Relaxed structures: C2/m Hf2Te(001) on Fm-3m Al(110)

4 cells of Hf2Te(001) on 10 of Al(110), with [1-10] along [001]; the film is strained by +2.2% and −3.3% in the plane and +0.9% along its normal. The learned potential PET-MAD placed the film on the substrate, for up to three pairs of terminations. DFT then relaxed up to 6 Å on each side of the interface, with the rest of the substrate held and the rest of the film rigid, and the same atoms of each slab alone.

The interface (90 Al, 64 Hf and 32 Te atoms), relaxed in r2SCAN+rVV10:
186
Lattice="0 7.9555 0 -14.0635 -3.9777 0 0 0 44.8" pbc="T T F"
Al -11.251 0.001 6.767
Al -8.438 0.001 6.767
Al -5.626 0.001 6.767
Al -2.813 0.001 6.767
Al 0 0.001 6.767
Al -11.251 3.978 6.767
Al -8.438 3.978 6.767
Al -5.626 3.978 6.767
Al -2.813 3.978 6.767
Al 0 3.978 6.767
Al -12.658 -1.99 8.087
Al -9.845 -1.99 8.087
Al -12.658 1.988 8.087
Al -9.845 1.988 8.087
Al -7.033 1.988 8.087
Al -4.22 1.988 8.087
Al -1.407 1.988 8.087
Al -7.033 5.965 8.087
Al -4.22 5.965 8.087
Al -1.407 5.965 8.087
Al -11.25 -0.001 9.559
Al -8.437 -0.001 9.559
Al -5.624 -0.001 9.559
Al -2.812 -0.001 9.559
Al -11.25 3.976 9.559
Al -8.437 3.976 9.559
Al -5.624 3.976 9.559
Al -2.812 3.976 9.559
Al 0.001 3.976 9.559
Al 0.001 7.954 9.559
Al -12.656 -1.991 10.929
Al -9.843 -1.991 10.929
Al -12.656 1.987 10.929
Al -9.843 1.987 10.929
Al -7.031 1.987 10.929
Al -4.218 1.987 10.929
Al -1.405 1.987 10.929
Al -7.031 5.965 10.929
Al -4.218 5.965 10.929
Al -1.405 5.965 10.929
Al -11.251 0 12.369
Al -8.438 0 12.369
Al -5.625 0 12.369
Al -2.813 0 12.369
Al 0 0 12.369
Al -11.251 3.978 12.369
Al -8.438 3.978 12.369
Al -5.625 3.978 12.369
Al -2.813 3.978 12.369
Al 0 3.978 12.369
Al -12.673 -2.004 13.806
Al -9.848 -1.997 13.819
Al -12.665 1.987 13.845
Al -9.85 2.004 13.822
Al -7.036 2.016 13.822
Al -4.218 2.014 13.823
Al -1.42 1.998 13.826
Al -7.022 5.966 13.822
Al -4.22 5.956 13.84
Al -1.42 5.953 13.833
Al -11.254 -0.035 15.169
Al -8.44 -0.022 15.188
Al -5.624 0.001 15.193
Al -2.818 0.001 15.221
Al -0.015 0.02 15.21
Al -11.268 4.013 15.238
Al -8.459 4.022 15.222
Al -5.64 4.008 15.249
Al 0.001 3.952 15.231
Al -2.821 3.983 15.259
Al -9.879 2.003 16.649
Al -12.635 -1.988 16.715
Al -12.705 2.034 16.686
Al -7.027 1.996 16.653
Al -4.22 2.018 16.674
Al -1.424 1.984 16.694
Al -1.416 5.948 16.709
Al -9.856 -1.987 16.787
Al -7.069 -1.983 16.762
Al -4.239 5.962 16.763
Al -8.373 0.043 17.944
Al -11.216 0.098 17.865
Al -14.019 -0.09 18.026
Al -2.788 0.015 18.027
Al -5.581 0.08 17.96
Al -0.013 0.051 18.027
Al -8.551 3.85 17.974
Al -2.858 3.938 18.116
Al -11.319 4.004 18.091
Al -5.767 3.985 18.077
Hf -11.883 -1.518 20.038
Hf -7.929 5.411 20.2
Te -9.416 0.03 20.549
Hf -1.235 3.604 20.52
Hf -4.513 4.49 20.533
Te -2.305 6.303 20.547
Te -5.791 -0.775 20.602
Te -12.846 1.245 20.557
Te -13.988 -2.947 21.23
Te -3.416 1.934 21.246
Te -6.902 2.941 21.225
Te -10.389 4.097 21.152
Hf -3.889 -0.605 22.718
Hf -7.431 0.365 22.688
Hf -10.918 1.403 22.675
Hf -0.384 6.375 22.685
Hf -13.303 -0.496 23.037
Hf -9.791 -1.519 23.083
Hf -2.754 4.441 23.07
Hf -6.248 5.389 23.071
Hf -12.158 -3.394 23.48
Hf -1.613 1.568 23.523
Hf -5.134 2.532 23.514
Hf -8.649 3.555 23.489
Hf -5.638 -0.068 25.033
Hf -9.154 0.927 25.033
Hf -12.67 1.921 25.033
Hf -2.123 6.894 25.033
Hf -8.027 -1.982 25.477
Hf -11.543 -0.988 25.477
Hf -0.996 3.984 25.477
Hf -4.511 4.979 25.477
Hf -13.916 -2.881 25.898
Hf -3.369 2.092 25.898
Hf -6.885 3.086 25.898
Hf -10.401 4.081 25.898
Te -3.861 -0.511 27.312
Te -7.377 0.483 27.312
Te -10.892 1.478 27.312
Te -0.345 6.45 27.312
Te -11.988 -2.751 28.047
Te -1.44 2.222 28.047
Te -4.956 3.216 28.047
Te -8.472 4.21 28.047
Hf -9.661 -1.071 28.069
Hf -13.177 -0.076 28.069
Hf -2.63 4.896 28.069
Hf -6.145 5.89 28.069
Hf -11.674 -1.443 30.609
Te -5.83 -0.759 30.632
Te -9.346 0.236 30.632
Te -12.862 1.23 30.632
Hf -1.127 3.53 30.609
Hf -4.643 4.524 30.609
Hf -8.158 5.518 30.609
Te -2.314 6.202 30.632
Te -13.957 -2.997 31.368
Te -3.409 1.975 31.368
Te -6.925 2.97 31.368
Te -10.441 3.964 31.368
Hf -3.905 -0.63 32.782
Hf -7.421 0.364 32.782
Hf -10.937 1.359 32.782
Hf -0.389 6.331 32.782
Hf -9.797 -1.527 33.205
Hf -13.313 -0.532 33.205
Hf -2.765 4.44 33.205
Hf -6.281 5.434 33.205
Hf -12.184 -3.441 33.647
Hf -1.636 1.531 33.647
Hf -5.152 2.526 33.647
Hf -8.668 3.52 33.647
Hf -5.626 -0.016 35.17
Hf -9.142 0.979 35.17
Hf -12.658 1.973 35.17
Hf -2.11 6.945 35.17
Hf -8.021 -1.935 35.569
Hf -11.537 -0.94 35.569
Hf -0.99 4.032 35.569
Hf -4.505 5.027 35.569
Hf -13.908 -2.854 36.029
Hf -3.361 2.118 36.029
Hf -6.876 3.113 36.029
Hf -10.392 4.107 36.029
Te -3.831 -0.442 37.514
Te -7.347 0.552 37.514
Te -10.862 1.547 37.514
Te -0.315 6.519 37.514
Hf -9.666 -1.053 37.847
Hf -13.182 -0.058 37.847
Hf -2.634 4.914 37.847
Hf -6.15 5.908 37.847
Te -11.976 -2.633 38.253
Te -1.429 2.34 38.253
Te -4.944 3.334 38.253
Te -8.46 4.329 38.253

The strained slab of C2/m Hf2Te(001) alone (64 Hf and 32 Te atoms), relaxed in r2SCAN+rVV10:
96
Lattice="0 7.9555 0 -14.0635 -3.9777 0 0 0 32" pbc="T T F"
Te -5.838 -0.854 7.084
Te -9.354 0.145 7.084
Te -12.871 1.136 7.084
Te -2.322 6.112 7.084
Hf -11.665 -1.465 7.438
Hf -1.123 3.508 7.436
Hf -4.634 4.501 7.437
Hf -8.155 5.497 7.438
Te -13.983 -3.068 7.84
Te -3.436 1.901 7.841
Te -6.951 2.899 7.84
Te -10.467 3.891 7.841
Hf -3.913 -0.666 9.307
Hf -7.428 0.329 9.307
Hf -10.945 1.323 9.307
Hf -0.396 6.296 9.307
Hf -9.798 -1.582 9.737
Hf -13.316 -0.588 9.735
Hf -2.767 4.384 9.736
Hf -6.282 5.377 9.735
Hf -1.634 1.513 10.148
Hf -5.15 2.508 10.148
Hf -8.665 3.502 10.148
Hf -12.182 4.497 10.148
Hf -5.634 -0.038 11.689
Hf -9.15 0.956 11.689
Hf -12.665 1.951 11.689
Hf -2.118 6.923 11.689
Hf -8.022 -1.953 12.134
Hf -11.538 -0.958 12.134
Hf -0.991 4.014 12.134
Hf -4.507 5.008 12.134
Hf -13.912 -2.851 12.555
Hf -3.364 2.121 12.555
Hf -6.88 3.115 12.555
Hf -10.396 4.11 12.555
Te -3.856 -0.482 13.968
Te -7.372 0.512 13.968
Te -10.888 1.507 13.968
Te -0.34 6.479 13.968
Te -11.983 -2.721 14.703
Hf -9.656 -1.041 14.726
Hf -13.172 -0.047 14.726
Te -1.436 2.251 14.703
Te -4.952 3.245 14.703
Te -8.467 4.24 14.703
Hf -2.625 4.925 14.726
Hf -6.141 5.92 14.726
Hf -11.669 -1.413 17.266
Te -5.825 -0.73 17.289
Te -9.341 0.265 17.289
Te -12.857 1.259 17.289
Hf -1.122 3.559 17.266
Hf -4.638 4.553 17.266
Hf -8.154 5.548 17.266
Te -2.309 6.232 17.289
Te -13.952 -2.968 18.025
Te -3.405 2.005 18.025
Te -6.92 2.999 18.025
Te -10.436 3.993 18.025
Hf -3.9 -0.601 19.439
Hf -7.416 0.394 19.439
Hf -10.932 1.388 19.439
Hf -0.384 6.361 19.439
Hf -9.792 -1.497 19.862
Hf -13.308 -0.503 19.862
Hf -2.76 4.47 19.862
Hf -6.276 5.464 19.862
Hf -12.179 -3.411 20.304
Hf -1.631 1.561 20.304
Hf -5.147 2.555 20.304
Hf -8.663 3.55 20.304
Hf -5.621 0.014 21.827
Hf -9.137 1.008 21.827
Hf -12.653 2.002 21.827
Hf -2.105 6.975 21.827
Hf -8.017 -1.905 22.226
Hf -11.532 -0.911 22.226
Hf -0.985 4.061 22.226
Hf -4.501 5.056 22.226
Hf -13.903 -2.825 22.686
Hf -3.356 2.148 22.686
Hf -6.872 3.142 22.686
Hf -10.388 4.136 22.686
Te -3.826 -0.413 24.171
Te -7.342 0.582 24.171
Te -10.858 1.576 24.171
Te -0.31 6.549 24.171
Hf -9.661 -1.023 24.504
Hf -13.177 -0.029 24.504
Hf -2.629 4.943 24.504
Hf -6.145 5.938 24.504
Te -11.971 -2.603 24.909
Te -1.424 2.369 24.909
Te -4.94 3.363 24.909
Te -8.456 4.358 24.909
